Relaxed surfaces of Ba2CuScO4 (P4/mmm)

Miller indices refer to the conventional cell with roughly a = 4.2 Å, c = 8.1 Å. A slab's termination, or an adsorbate's site, needn't be the most stable one. Unless it was free, the lattice is the bulk crystal's, which may come from another functional.

A (001) slab (8 Ba, 4 Cu, 16 O and 4 Sc atoms), relaxed in r2SCAN+U:
32
Lattice="4.1276 0 0 0 8.2552 0 0 0 31.7667" pbc="T T F"
O 0 2.568 7.946
O 2.064 0.186 8.05
Sc 2.064 2.042 8.05
Ba 0 7.875 9.348
Ba 0 4.115 9.943
O 2.064 2.354 10.065
O 2.064 5.918 10.141
Cu 2.064 2.105 11.859
Cu 2.064 6.088 11.927
O 2.064 1.983 13.649
O 2.064 6.194 13.728
Ba 0 8.219 14.002
Ba 0 4.099 14.056
O 0 2.028 15.851
Sc 2.064 2.03 15.882
O 2.064 4.093 15.855
O 0 6.156 15.916
Sc 2.064 6.157 15.885
O 2.064 8.22 15.911
Ba 0 8.227 17.711
Ba 0 4.091 17.764
O 2.064 2.067 18.038
O 2.064 6.111 18.118
Cu 2.064 1.96 19.84
Cu 2.064 6.233 19.908
O 2.064 1.791 21.625
O 2.064 6.482 21.702
Ba 0 8.242 21.824
Ba 0 3.747 22.419
O 2.064 4.313 23.717
Sc 2.064 6.17 23.717
O 0 6.696 23.82
